Relaxed structures from a DFT study of these cases:
- the (11-21) surface of NbSi2 (P6422)
- the (10-12) surface of NbSi2 (P6422)
- the (10-10) surface of NbSi2 (P6422)
- the (0001) surface of NbSi2 (P6422)
- the (10-11) surface of NbSi2 (P6422)
- the (11-20) surface of NbSi2 (P6422)

They can include metastable forms and reference structures, such as a clean host or a free molecule. Learned potentials proposed many of the starting structures, and made any amorphous part.

A slab (7 Nb and 14 Si atoms), relaxed in rev-vdW-DF2 with the first 3 atoms held:
21
Lattice="4.8101 0 0 -2.4051 4.1657 0 0 0 27" pbc="T T F"
Si 3.659 0.664 12.607
Nb 1.203 2.083 12.607
Si -1.254 3.501 12.607
Si 3.576 0.72 5.956
Nb 1.203 2.085 6.049
Si -1.172 3.449 5.957
Nb 2.405 0.001 8.233
Si 0.009 1.321 8.172
Si 2.396 2.847 8.173
Si 1.145 0.677 10.403
Nb -1.203 2.083 10.394
Si 1.259 3.489 10.403
Nb 2.406 0 14.821
Si 0.014 1.33 14.812
Si 2.392 2.835 14.811
Si 1.14 0.669 17.042
Nb -1.201 2.084 16.982
Si 1.268 3.499 17.041
Nb 1.204 2.085 19.165
Si 3.572 0.71 19.258
Si -1.165 3.458 19.258

A slab (11 Nb and 20 Si atoms), relaxed in rev-vdW-DF2 with the first 7 atoms held:
31
Lattice="4.8101 0 0 0 6.6072 0 0 0 28" pbc="T T F"
Si 2.405 2.202 11.674
Si 1.254 0 12.338
Si 3.556 4.405 12.338
Nb 0 2.202 13.003
Si 3.556 0 13.667
Si 1.254 4.405 13.667
Si 2.405 2.202 14.331
Si 2.405 2.202 6.112
Nb 3.52 4.415 6.837
Nb 1.292 6.594 6.836
Si 0.002 2.201 7.475
Si 3.697 0.047 8.079
Si 1.114 4.357 8.08
Nb 2.406 2.202 8.877
Si 3.649 4.429 9.484
Si 1.161 6.583 9.484
Si 0.001 2.202 10.151
Nb 3.607 0.005 10.919
Nb 1.203 4.4 10.919
Nb 1.203 0.005 15.087
Nb 3.607 4.4 15.087
Si 0 2.202 15.854
Si 1.161 4.429 16.522
Si 3.65 6.584 16.522
Nb 2.406 2.203 17.128
Si 1.114 0.048 17.927
Si 3.697 4.358 17.927
Si 4.81 2.203 18.531
Nb 1.291 4.417 19.169
Nb 3.52 6.596 19.17
Si 2.403 2.202 19.894

A slab (11 Nb and 18 Si atoms), relaxed in rev-vdW-DF2 with the first 7 atoms held:
29
Lattice="4.8101 0 0 0 6.6072 0 0 0 26" pbc="T T F"
Si 2.405 2.202 10.92
Si 1.254 0 11.584
Si 3.556 4.405 11.584
Nb 0 2.202 12.249
Si 3.556 0 12.913
Si 1.254 4.405 12.913
Si 2.405 2.202 13.577
Nb 3.621 4.477 6.121
Nb 1.191 6.537 6.121
Si 0 2.204 6.662
Si 3.648 0.06 7.334
Si 1.163 4.348 7.334
Nb 2.405 2.203 8.119
Si 3.673 4.433 8.737
Si 1.138 6.58 8.737
Si 0 2.203 9.377
Nb 3.595 0.012 10.17
Nb 1.216 4.393 10.169
Nb 1.216 0.012 14.328
Nb 3.594 4.393 14.328
Si 0 2.202 15.12
Si 1.137 4.432 15.76
Si 3.673 6.579 15.76
Nb 2.405 2.202 16.378
Si 1.162 0.058 17.163
Si 3.648 4.346 17.163
Si 0 2.201 17.835
Nb 1.191 4.475 18.376
Nb 3.62 6.535 18.376

A slab (10 Nb and 24 Si atoms), relaxed in rev-vdW-DF2 with the first 4 atoms held:
34
Lattice="4.8101 0 0 0 6.6072 0 0 0 29" pbc="T T F"
Si 0 2.202 12.823
Nb 3.608 0 13.577
Nb 1.202 4.405 13.577
Si 2.405 2.202 14.331
Si 2.406 2.199 6.195
Si 3.604 4.502 6.679
Si 1.206 6.512 6.679
Nb 0.001 2.204 7.345
Si 3.547 0.013 7.904
Si 1.264 4.395 7.904
Si 2.406 2.204 8.689
Nb 3.583 4.439 9.42
Nb 1.229 6.576 9.421
Si 0 2.203 10.096
Si 3.666 0.013 10.823
Si 1.145 4.394 10.823
Nb 2.405 2.203 11.499
Si 3.654 4.41 12.153
Si 1.157 6.602 12.153
Si 3.561 4.41 15.001
Si 1.249 6.603 15.001
Nb 0 2.203 15.656
Si 3.549 0.013 16.332
Si 1.26 4.394 16.331
Si 2.405 2.204 17.058
Nb 3.633 4.439 17.734
Nb 1.176 6.576 17.733
Si 0.001 2.204 18.466
Si 3.67 0.013 19.251
Si 1.141 4.395 19.251
Nb 2.406 2.204 19.809
Si 3.613 4.501 20.474
Si 1.2 6.513 20.475
Si 4.81 2.196 20.959

A slab (10 Nb and 22 Si atoms), relaxed in rev-vdW-DF2 with the first 4 atoms held:
32
Lattice="4.8101 0 0 0 6.6072 0 0 0 27" pbc="T T F"
Si 0 2.202 12.159
Nb 3.608 0 12.913
Nb 1.202 4.405 12.913
Si 2.405 2.202 13.667
Si 1.44 0.15 6.098
Si 3.369 4.258 6.097
Nb 4.808 2.204 6.729
Si 1.182 4.448 7.255
Si 3.627 6.565 7.257
Si 2.403 2.202 7.874
Nb 3.578 4.429 8.771
Nb 1.231 6.583 8.772
Si 4.809 2.202 9.443
Si 3.666 0.017 10.162
Si 1.142 4.388 10.162
Nb 2.405 2.203 10.812
Si 3.652 4.406 11.502
Si 1.157 6.606 11.502
Si 3.563 4.406 14.324
Si 1.248 6.606 14.324
Nb 0 2.202 15.013
Si 3.549 0.016 15.664
Si 1.262 4.388 15.664
Si 2.405 2.202 16.382
Nb 3.636 4.428 17.054
Nb 1.175 6.583 17.055
Si 0 2.202 17.951
Si 1.222 4.447 18.569
Si 3.588 6.565 18.569
Nb 2.405 2.202 19.097
Si 0.964 0.148 19.728
Si 3.847 4.256 19.728

A slab (10 Nb and 18 Si atoms), relaxed in rev-vdW-DF2 with the first 4 atoms held:
28
Lattice="4.8101 0 0 0 6.6072 0 0 0 26" pbc="T T F"
Si 0 2.202 11.494
Nb 3.608 0 12.249
Nb 1.202 4.405 12.249
Si 2.405 2.202 13.003
Nb 4.809 2.203 6.256
Si 3.694 0.016 6.692
Si 1.115 4.388 6.693
Si 2.404 2.202 7.312
Nb 1.216 0.011 8.078
Nb 3.592 4.393 8.078
Si 4.809 2.202 8.891
Si 3.666 0.009 9.473
Si 1.143 4.396 9.473
Nb 2.405 2.202 10.175
Si 3.652 4.416 10.817
Si 1.158 6.596 10.817
Si 3.564 4.416 13.68
Si 1.247 6.597 13.679
Nb 0 2.203 14.323
Si 3.548 0.01 15.023
Si 1.262 4.396 15.023
Si 2.405 2.203 15.607
Nb 1.187 0.012 16.419
Nb 3.624 4.395 16.418
Si 4.809 2.203 17.185
Si 3.519 0.016 17.806
Si 1.292 4.39 17.804
Nb 2.404 2.203 18.241

A slab (11 Nb and 24 Si atoms), relaxed in rev-vdW-DF2 with the first 7 atoms held:
35
Lattice="4.8101 0 0 0 6.6072 0 0 0 29" pbc="T T F"
Si 0 2.202 12.338
Si 3.659 0 13.003
Si 1.151 4.405 13.003
Nb 2.405 2.202 13.667
Si 1.151 0 14.331
Si 3.659 4.405 14.331
Si 0 2.202 14.996
Si 1.329 0.222 6.248
Si 3.481 4.182 6.248
Si 0 2.202 6.783
Nb 1.167 4.427 7.421
Nb 3.643 6.585 7.421
Si 2.405 2.202 8.14
Si 1.264 0.009 8.844
Si 3.546 4.396 8.845
Nb 0 2.202 9.541
Si 3.56 0.007 10.141
Si 1.25 4.397 10.141
Si 2.405 2.202 10.844
Nb 3.607 4.415 11.585
Nb 1.203 6.597 11.585
Nb 1.203 4.415 15.749
Nb 3.607 6.597 15.749
Si 2.405 2.203 16.49
Si 1.25 0.008 17.193
Si 3.56 4.397 17.193
Nb 0 2.203 17.793
Si 3.547 0.009 18.489
Si 1.264 4.396 18.489
Si 2.406 2.203 19.194
Nb 3.644 4.427 19.914
Nb 1.167 6.585 19.913
Si 0.001 2.203 20.551
Si 3.482 0.223 21.086
Si 1.33 4.183 21.086

A slab (12 Nb and 22 Si atoms), relaxed in rev-vdW-DF2 with the first 8 atoms held:
34
Lattice="4.8101 0 0 -2.4051 7.8107 0 0 0 26" pbc="T T F"
Nb 1.202 0.105 11.235
Si -1.254 5.296 11.26
Si 2.405 2.37 11.772
Si 1.254 4.587 12.384
Si 1.254 7.159 12.435
Si 0 1.565 13.048
Nb 3.608 3.831 13.584
Si -1.254 6.45 13.559
Si -0.023 5.97 6.102
Nb 1.165 0.463 6.63
Si 1.266 3.034 6.618
Nb 2.408 5.308 7.204
Si 1.145 7.551 7.565
Nb 3.624 2.32 7.744
Si -0.012 4.587 8.17
Si 1.264 1.57 8.935
Si -1.129 6.827 8.859
Si 2.413 3.783 9.518
Si 3.555 0.855 10
Nb 1.21 6.041 10.027
Nb -0.005 3.075 10.657
Nb 2.4 0.861 14.162
Si 1.15 3.081 14.819
Nb 1.209 5.704 14.792
Si 0.007 0.152 15.301
Si 3.669 2.365 15.884
Si -1.13 4.919 15.959
Si -0.013 7.159 16.65
Nb 1.219 1.616 17.075
Si 1.143 4.195 17.254
Nb 2.408 6.437 17.616
Si 3.672 0.901 18.201
Nb 3.568 3.472 18.189
Si -0.023 5.776 18.719

A slab (15 Nb and 26 Si atoms), relaxed in rev-vdW-DF2 with the first 7 atoms held:
41
Lattice="4.8101 0 0 -2.4051 7.8107 0 0 0 29" pbc="T T F"
Si 2.405 3.787 12.536
Si 3.556 0.861 13.048
Nb 1.203 6.052 13.073
Nb 0 3.079 13.66
Nb 1.202 0.105 14.248
Si -1.254 5.296 14.273
Si 2.405 2.37 14.784
Si -1.113 5.228 6.102
Nb 3.492 2.696 6.172
Nb -0.038 7.529 6.779
Si 1.071 1.941 7.021
Nb 1.236 4.535 7.252
Si 2.359 6.841 7.665
Si 3.675 1.238 8.341
Si -1.145 3.799 8.426
Si 0 5.985 9.026
Nb 1.231 0.444 9.503
Si 1.157 3.064 9.48
Nb 2.401 5.296 10.145
Nb 3.603 2.318 10.734
Si 1.153 7.514 10.742
Si 0.013 4.57 11.27
Si 1.239 1.572 11.904
Si -1.145 6.808 11.868
Si 1.239 4.585 15.416
Si 1.26 7.16 15.452
Si 0.013 1.587 16.05
Nb 3.603 3.839 16.586
Si -1.251 6.454 16.579
Nb 2.402 0.861 17.175
Si 1.158 3.093 17.84
Nb 1.232 5.713 17.817
Si 0.001 0.172 18.295
Si 3.666 2.358 18.894
Si -1.134 4.919 18.98
Si -0.045 7.127 19.656
Nb 1.238 1.623 20.068
Si 1.072 4.217 20.3
Nb 2.369 6.439 20.542
Nb 3.494 3.462 21.149
Si 3.699 0.929 21.218

A slab (13 Nb and 24 Si atoms), relaxed in rev-vdW-DF2 with the first 7 atoms held:
37
Lattice="4.8101 0 0 -2.4051 7.8107 0 0 0 28" pbc="T T F"
Si 2.405 3.787 11.924
Si 3.556 0.861 12.435
Nb 1.203 6.052 12.46
Nb 0 3.079 13.048
Nb 1.202 0.105 13.635
Si -1.254 5.296 13.66
Si 2.405 2.37 14.171
Nb -0.056 7.402 6.267
Si 1.38 1.953 6.583
Nb 1.201 4.572 6.703
Si 2.373 6.799 7.146
Si 3.623 3.837 7.591
Si 3.664 1.188 7.718
Si -0.017 5.948 8.476
Nb 1.241 0.463 8.914
Si 1.14 3.082 8.884
Nb 2.394 5.281 9.553
Nb 3.584 2.329 10.075
Si 1.165 7.515 10.139
Si -0.003 4.566 10.669
Si 1.244 1.569 11.303
Si -1.152 6.804 11.27
Si 1.244 4.588 14.792
Si 1.253 7.164 14.825
Si -0.003 1.591 15.426
Nb 3.584 3.828 16.02
Si -1.24 6.452 15.956
Nb 2.394 0.876 16.542
Si 1.139 3.075 17.211
Nb 1.242 5.694 17.181
Si -0.017 0.209 17.619
Si -1.145 4.97 18.376
Si 3.622 2.32 18.505
Si -0.031 7.17 18.949
Nb 1.2 1.585 19.393
Si 1.383 4.203 19.511
Nb 2.349 6.565 19.828

A slab (11 Nb and 24 Si atoms), relaxed in rev-vdW-DF2 with the first 7 atoms held:
35
Lattice="4.8101 0 0 -2.4051 7.8107 0 0 0 26" pbc="T T F"
Si 2.405 3.787 11.336
Si 3.556 0.861 11.848
Nb 1.203 6.052 11.873
Nb 0 3.079 12.46
Nb 1.202 0.105 13.048
Si -1.254 5.296 13.073
Si 2.405 2.37 13.584
Nb 1.29 4.51 6.131
Si 1.581 1.977 6.151
Si 2.418 6.722 6.59
Si -1.155 3.755 7.027
Si 3.568 1.054 7.205
Si 0.015 6.002 7.78
Si 1.158 3.085 8.324
Nb 1.157 0.451 8.358
Nb 2.407 5.276 8.971
Nb 3.611 2.327 9.509
Si 1.125 7.501 9.519
Si 0.002 4.597 10.041
Si 1.247 1.566 10.722
Si -1.161 6.809 10.678
Si 1.248 4.591 14.198
Si 1.244 7.159 14.242
Si 0.002 1.56 14.88
Nb 3.611 3.83 15.412
Si -1.28 6.466 15.401
Nb 2.407 0.881 15.95
Si 1.158 3.072 16.597
Nb 1.157 5.706 16.562
Si 0.016 0.154 17.141
Si -1.242 5.104 17.715
Si 3.655 2.402 17.893
Si 0.014 7.246 18.33
Nb 1.29 1.647 18.79
Si 1.582 4.18 18.769

A slab (12 Nb and 28 Si atoms), relaxed in rev-vdW-DF2 with the first 8 atoms held:
40
Lattice="4.8101 0 0 -2.4051 7.8107 0 0 0 29" pbc="T T F"
Nb 3.608 2.326 12.511
Si 1.151 7.518 12.536
Si 0 4.592 13.048
Si 1.254 1.57 13.711
Si -1.151 6.809 13.66
Si 2.405 3.787 14.323
Si 3.556 0.861 14.835
Nb 1.203 6.052 14.86
Si 1.999 1.271 6.011
Si 1.594 5.766 6.585
Si 1.031 3.447 6.671
Si 0.075 0.38 7.316
Nb 3.56 2.665 7.805
Si -1.181 5.297 7.786
Nb 0.081 7.515 8.367
Si 1.163 1.953 8.971
Nb 1.203 4.576 9.04
Si 2.466 6.793 9.506
Si 3.654 1.223 10.124
Si -1.145 3.793 10.167
Si -0.004 6.021 10.81
Nb 1.207 0.465 11.334
Si 1.149 3.083 11.306
Nb 2.407 5.294 11.937
Nb 0.002 3.085 15.433
Nb 1.207 0.103 16.037
Si -1.257 5.296 16.066
Si 2.401 2.359 16.561
Si 1.259 4.587 17.204
Si 1.248 7.157 17.247
Si 0.06 1.587 17.865
Nb 3.607 3.804 18.333
Si -1.244 6.427 18.4
Nb 2.484 0.865 19.004
Si 1.224 3.083 19.584
Nb 1.153 5.716 19.566
Si 0.074 0.189 20.055
Si -1.375 4.935 20.701
Si 3.999 2.615 20.786
Si -0.407 7.11 21.362

A slab (12 Nb and 26 Si atoms), relaxed in rev-vdW-DF2 with the first 8 atoms held:
38
Lattice="4.8101 0 0 -2.4051 7.8107 0 0 0 28" pbc="T T F"
Nb 3.608 2.326 11.898
Si 1.151 7.518 11.924
Si 0 4.592 12.435
Si -1.151 6.809 13.048
Si 1.254 1.57 13.098
Si 2.405 3.787 13.711
Si 3.556 0.861 14.222
Nb 1.203 6.052 14.248
Si 0.537 5.366 5.925
Si 1.235 3.073 6.041
Si 0.058 0.481 6.69
Nb 3.633 2.745 7.214
Si -1.333 5.292 7.323
Nb 0.023 7.495 7.731
Si 1.21 1.931 8.356
Nb 1.223 4.536 8.455
Si 2.399 6.844 8.858
Si 3.669 1.24 9.484
Si -1.127 3.798 9.585
Si -0.001 6.026 10.167
Nb 1.2 0.458 10.716
Si 1.155 3.079 10.704
Nb 2.406 5.304 11.315
Nb 0.001 3.075 14.831
Nb 1.2 0.11 15.43
Si -1.25 5.3 15.441
Si 2.404 2.352 15.979
Si 1.278 4.581 16.561
Si 1.264 7.139 16.662
Si -0.006 1.535 17.288
Nb -1.181 3.842 17.691
Si -1.194 6.447 17.79
Nb 2.429 0.883 18.415
Si 1.072 3.087 18.823
Nb 1.228 5.633 18.932
Si 0.058 0.086 19.456
Si -1.17 5.305 20.105
Si 2.944 3.012 20.22

A slab (18 Nb and 32 Si atoms), relaxed in rev-vdW-DF2 with the first 10 atoms held:
50
Lattice="4.8101 0 0 0 10.6333 0 0 0 27" pbc="T T F"
Nb 2.405 8.84 11.627
Nb 3.608 1.208 12.058
Si 1.254 4.729 12.077
Si 0 7.799 12.452
Si 1.151 0.096 12.94
Si 3.556 3.688 12.902
Si 2.405 6.617 13.39
Nb 1.202 2.576 13.784
Si 3.659 9.688 13.765
Nb 0 5.577 14.215
Si 1.211 7.791 5.886
Nb 3.634 1.797 6.171
Nb 2.359 4.679 6.608
Si 1.26 0.795 6.779
Nb 3.608 7.696 6.93
Si 4.788 3.744 7.265
Si 3.573 10.204 7.588
Si 1.097 6.562 7.855
Si 2.384 2.501 8.225
Si 3.66 5.575 8.578
Nb 1.209 9.113 8.554
Nb 4.8 1.478 9.027
Nb 1.22 4.461 9.477
Si 3.655 8.007 9.471
Si 2.427 0.391 9.831
Si 1.159 6.964 10.317
Si 3.56 3.352 10.36
Si 0.01 9.883 10.765
Si 1.257 2.297 11.181
Nb 3.608 5.843 11.19
Si 3.662 1.486 14.661
Nb 1.203 8.574 14.652
Si 2.415 4.534 15.077
Si 1.155 0.431 15.482
Si 3.564 7.453 15.526
Si 0.022 3.393 16.012
Si 1.25 6.409 16.371
Nb 3.626 9.956 16.366
Nb 2.394 2.306 16.815
Nb 3.614 5.304 17.288
Si 1.254 8.842 17.264
Si 4.789 1.283 17.617
Si 3.502 7.855 17.988
Si 1.167 4.213 18.254
Si 2.383 0.04 18.577
Nb 1.202 6.72 18.913
Si 3.665 2.988 19.063
Nb 4.764 9.739 19.234
Nb 1.229 1.986 19.672
Si 3.616 6.625 19.956

A slab (16 Nb and 30 Si atoms), relaxed in rev-vdW-DF2 with the first 10 atoms held:
46
Lattice="4.8101 0 0 0 10.6333 0 0 0 26" pbc="T T F"
Nb 2.405 8.84 11.177
Nb 3.608 1.208 11.608
Si 1.254 4.729 11.627
Si 0 7.799 12.002
Si 1.151 0.096 12.49
Si 3.556 3.688 12.452
Si 2.405 6.617 12.94
Nb 1.202 2.576 13.334
Si 3.659 9.688 13.315
Nb 0 5.577 13.765
Nb 2.31 4.676 6.245
Si 1.438 0.751 6.43
Nb 3.457 7.643 6.592
Si 4.654 3.657 6.829
Si 1.04 6.678 7.208
Si 3.616 10.147 7.231
Si 2.498 2.52 7.729
Nb 1.205 9.103 8.134
Si 3.67 5.577 8.152
Nb 0.026 1.474 8.597
Nb 1.222 4.469 8.994
Si 3.646 7.982 9.062
Si 2.436 0.398 9.382
Si 1.15 6.954 9.834
Si 3.554 3.344 9.924
Si 0.007 9.882 10.33
Si 1.269 2.306 10.711
Nb 3.61 5.835 10.756
Si 3.674 1.477 14.231
Nb 1.204 8.582 14.186
Si 2.412 4.535 14.612
Si 1.148 0.44 15.018
Si 3.556 7.463 15.109
Si 0.031 3.386 15.56
Si 1.241 6.435 15.88
Nb 3.627 9.948 15.948
Nb 2.431 2.31 16.345
Nb 3.611 5.314 16.808
Si 1.265 8.84 16.79
Si 0.093 1.264 17.213
Si 1.211 4.269 17.711
Si 3.445 7.74 17.735
Si 2.249 0.128 18.113
Nb 1.052 6.774 18.35
Si 3.842 3.032 18.513
Nb 4.715 9.743 18.697

A slab (14 Nb and 30 Si atoms), relaxed in rev-vdW-DF2 with the first 10 atoms held:
44
Lattice="4.8101 0 0 0 10.6333 0 0 0 26" pbc="T T F"
Nb 2.405 8.84 10.745
Nb 3.608 1.208 11.177
Si 1.254 4.729 11.196
Si 0 7.799 11.571
Si 3.556 3.688 12.021
Si 1.151 0.096 12.058
Si 2.405 6.617 12.508
Nb 1.202 2.576 12.902
Si 3.659 9.688 12.884
Nb 0 5.577 13.334
Si 4.71 5.076 5.934
Nb 3.699 7.619 6.156
Si 3.675 10.063 6.747
Si 2.182 1.272 6.815
Si 1.375 6.688 6.816
Si 3.417 3.357 7.079
Nb 1.193 9.086 7.719
Si 3.403 5.701 7.831
Nb 4.769 1.387 8.193
Nb 1.187 4.459 8.534
Si 3.707 8.025 8.648
Si 2.371 0.388 9.058
Si 1.124 6.944 9.403
Si 3.53 3.353 9.517
Si 0.002 9.875 9.928
Si 1.244 2.335 10.241
Nb 3.624 5.837 10.353
Nb 1.218 8.58 13.727
Si 3.649 1.449 13.839
Si 2.407 4.543 14.151
Si 1.125 0.431 14.562
Si 3.528 7.473 14.676
Si 4.776 3.396 15.021
Si 1.301 6.392 15.433
Nb 3.592 9.957 15.545
Nb 2.364 2.397 15.886
Si 0.998 8.716 16.249
Nb 3.598 5.332 16.36
Si 1.013 0.427 17
Si 4.587 2.512 17.264
Si 1.27 4.355 17.333
Si 3.779 7.729 17.263
Nb 1.291 6.798 17.924
Si 2.303 9.34 18.146

A slab (15 Nb and 34 Si atoms), relaxed in rev-vdW-DF2 with the first 11 atoms held:
49
Lattice="4.8101 0 0 0 10.6333 0 0 0 27" pbc="T T F"
Si 1.151 6.951 11.627
Si 3.556 3.36 11.664
Si 0 9.881 12.114
Si 1.254 2.319 12.49
Nb 3.608 5.84 12.508
Nb 2.405 8.84 12.94
Nb 3.608 1.208 13.371
Si 1.254 4.729 13.39
Si 0 7.799 13.765
Si 3.556 3.688 14.215
Si 1.151 0.096 14.252
Si 1.891 6.824 6.016
Si 1.196 2.651 6.648
Si 3.803 9.95 6.647
Si 0.006 5.656 7.031
Si 1.157 8.797 7.28
Nb 3.624 1.751 7.401
Nb 2.435 4.729 7.826
Si 1.193 0.596 8.039
Nb 3.551 7.751 8.177
Si 0.015 3.686 8.56
Si 1.154 6.647 9.04
Si 3.545 10.224 9.067
Si 2.394 2.484 9.547
Si 3.658 5.569 9.913
Nb 1.193 9.099 9.927
Nb 0.002 1.444 10.374
Nb 1.216 4.466 10.783
Si 3.656 7.983 10.782
Si 2.396 0.43 11.184
Si 2.396 6.618 14.696
Nb 1.216 2.581 15.096
Si 3.656 9.697 15.098
Nb 0.003 5.603 15.506
Si 3.658 1.478 15.967
Nb 1.193 8.582 15.952
Si 2.394 4.563 16.333
Si 1.154 0.4 16.84
Si 3.545 7.456 16.813
Si 0.015 3.362 17.319
Nb 3.55 9.929 17.702
Si 1.193 6.452 17.841
Nb 2.435 2.318 18.054
Nb 3.625 5.296 18.479
Si 1.156 8.885 18.599
Si 0.004 1.392 18.847
Si 1.197 4.396 19.231
Si 3.804 7.73 19.233
Si 1.889 0.224 19.863

A slab (15 Nb and 32 Si atoms), relaxed in rev-vdW-DF2 with the first 11 atoms held:
47
Lattice="4.8101 0 0 0 10.6333 0 0 0 26" pbc="T T F"
Si 3.556 3.36 11.214
Si 1.151 6.951 11.177
Si 0 9.881 11.664
Si 1.254 2.319 12.04
Nb 3.608 5.84 12.058
Nb 2.405 8.84 12.49
Nb 3.608 1.208 12.921
Si 1.254 4.729 12.94
Si 0 7.799 13.315
Si 1.151 0.096 13.803
Si 3.556 3.688 13.765
Si 1.189 2.648 6.198
Si 3.921 9.938 6.213
Si 0.051 5.719 6.59
Nb 3.614 1.738 6.946
Si 1.212 8.723 6.858
Nb 2.406 4.699 7.387
Si 1.188 0.571 7.592
Nb 3.585 7.75 7.759
Si 0.001 3.71 8.09
Si 1.187 6.654 8.55
Si 3.533 10.22 8.606
Si 2.397 2.492 9.09
Si 3.678 5.568 9.455
Nb 1.185 9.105 9.488
Nb 0.002 1.443 9.911
Nb 1.219 4.466 10.329
Si 3.66 7.984 10.336
Si 2.402 0.43 10.734
Si 2.402 6.618 14.246
Si 3.661 9.697 14.644
Nb 1.219 2.581 14.65
Nb 0.002 5.604 15.069
Si 3.678 1.48 15.524
Nb 1.185 8.576 15.492
Si 2.397 4.556 15.889
Si 1.188 0.393 16.429
Si 3.533 7.461 16.373
Si 0.001 3.337 16.889
Nb 3.585 9.93 17.22
Si 1.188 6.476 17.387
Nb 2.406 2.348 17.592
Nb 3.614 5.31 18.033
Si 1.213 8.957 18.121
Si 0.051 1.329 18.39
Si 1.189 4.399 18.782
Si 3.919 7.743 18.766

A slab (15 Nb and 28 Si atoms), relaxed in rev-vdW-DF2 with the first 11 atoms held:
43
Lattice="4.8101 0 0 0 10.6333 0 0 0 26" pbc="T T F"
Si 3.556 3.36 10.727
Si 1.151 6.951 10.69
Si 0 9.881 11.177
Si 1.254 2.319 11.552
Nb 3.608 5.84 11.571
Nb 2.405 8.84 12.002
Nb 3.608 1.208 12.434
Si 1.254 4.729 12.452
Si 0 7.799 12.828
Si 1.151 0.096 13.315
Si 3.556 3.688 13.278
Si 0.142 5.781 6.028
Si 1.16 8.51 6.386
Nb 3.651 1.748 6.54
Nb 2.415 4.725 6.896
Si 1.261 0.628 7.154
Nb 3.579 7.709 7.285
Si 0.029 3.701 7.62
Si 3.575 10.204 8.013
Si 1.165 6.628 8.126
Si 2.375 2.501 8.557
Si 3.688 5.556 8.955
Nb 1.184 9.122 8.996
Nb 0 1.456 9.41
Nb 1.216 4.464 9.846
Si 3.657 7.997 9.842
Si 2.434 0.408 10.213
Si 2.434 6.64 13.791
Nb 1.216 2.584 14.158
Si 3.656 9.683 14.163
Nb 0 5.591 14.595
Si 3.689 1.491 15.05
Nb 1.183 8.559 15.009
Si 2.376 4.547 15.448
Si 1.163 0.42 15.877
Si 3.574 7.476 15.993
Si 0.028 3.346 16.385
Nb 3.577 9.972 16.72
Si 1.261 6.419 16.851
Nb 2.414 2.321 17.108
Nb 3.651 5.299 17.466
Si 1.158 9.175 17.619
Si 0.142 1.265 17.977

A slab (16 Nb and 32 Si atoms), relaxed in rev-vdW-DF2 with the first 12 atoms held:
48
Lattice="6.6072 0 0 0 8.3314 0 0 0 26" pbc="T T F"
Nb 4.405 0 10.81
Si 4.405 2.837 10.81
Si 4.405 5.494 10.81
Nb 2.202 2.083 12.013
Si 0 3.501 11.961
Si 2.202 4.83 11.961
Nb 0 6.248 12.013
Si 0 0.664 12.065
Si 2.202 7.667 12.065
Si 4.405 1.329 13.215
Nb 4.405 4.166 13.215
Si 4.405 7.003 13.215
Nb 4.405 0 6.092
Si 4.521 2.548 6.095
Si 4.288 5.783 6.094
Si 0.022 0.622 7.2
Si 0.033 3.443 7.153
Si 2.169 4.888 7.153
Si 2.18 7.71 7.2
Nb 2.232 2.096 7.3
Nb 6.577 6.235 7.3
Nb 4.405 4.166 8.328
Si 4.432 1.304 8.406
Si 4.377 7.027 8.406
Si 2.204 0.664 9.529
Si 6.605 7.667 9.529
Nb 0.001 2.085 9.619
Si 2.204 3.504 9.63
Si 6.606 4.827 9.63
Nb 2.201 6.246 9.619
Si 2.204 0.661 14.396
Nb 0.002 2.08 14.407
Nb 2.201 6.25 14.407
Si 6.606 7.67 14.396
Si 2.205 3.501 14.496
Si 6.605 4.83 14.496
Si 4.433 2.861 15.619
Si 4.377 5.47 15.619
Nb 4.405 0 15.698
Nb 2.233 2.069 16.726
Nb 6.578 6.262 16.726
Si 0.023 3.544 16.825
Si 2.181 4.787 16.825
Si 0.034 0.723 16.872
Si 2.17 7.609 16.872
Si 4.522 1.618 17.931
Nb 4.406 4.166 17.934
Si 4.289 6.714 17.931

A slab (17 Nb and 34 Si atoms), relaxed in rev-vdW-DF2 with the first 15 atoms held:
51
Lattice="6.6072 0 0 0 8.3314 0 0 0 26" pbc="T T F"
Si 2.202 0.664 10.81
Si 0 7.667 10.81
Nb 0 2.083 10.862
Si 2.202 3.501 10.914
Si 0 4.83 10.914
Nb 2.202 6.248 10.862
Nb 4.405 0 12.065
Si 4.405 2.837 12.065
Si 4.405 5.494 12.065
Si 0 3.501 13.215
Si 2.202 4.83 13.215
Si 0 0.664 13.319
Nb 2.202 2.083 13.267
Nb 0 6.248 13.267
Si 2.202 7.667 13.319
Si 2.178 0.678 6.063
Si 2.2 3.56 6.145
Si 0.003 4.772 6.145
Si 0.025 7.654 6.063
Nb 0.058 2.078 6.19
Nb 2.146 6.253 6.19
Si 4.365 2.761 7.175
Si 4.445 5.57 7.175
Nb 4.405 0 7.257
Si 0.001 3.509 8.403
Si 2.202 4.823 8.403
Si 0.01 0.66 8.504
Nb 2.188 2.083 8.468
Nb 0.015 6.248 8.468
Si 2.193 7.672 8.504
Si 4.419 1.335 9.628
Nb 4.405 4.165 9.626
Si 4.391 6.996 9.628
Si 4.39 1.335 14.502
Nb 4.405 4.166 14.503
Si 4.419 6.996 14.501
Si 2.193 0.66 15.625
Si 0.009 7.672 15.624
Nb 0.014 2.084 15.661
Si 2.202 3.509 15.726
Si 0 4.823 15.726
Nb 2.187 6.248 15.661
Nb 4.404 0 16.872
Si 4.444 2.762 16.953
Si 4.365 5.57 16.954
Nb 2.145 2.079 17.938
Nb 0.057 6.253 17.939
Si 0.002 3.56 17.984
Si 2.2 4.772 17.984
Si 0.025 0.678 18.065
Si 2.177 7.654 18.066
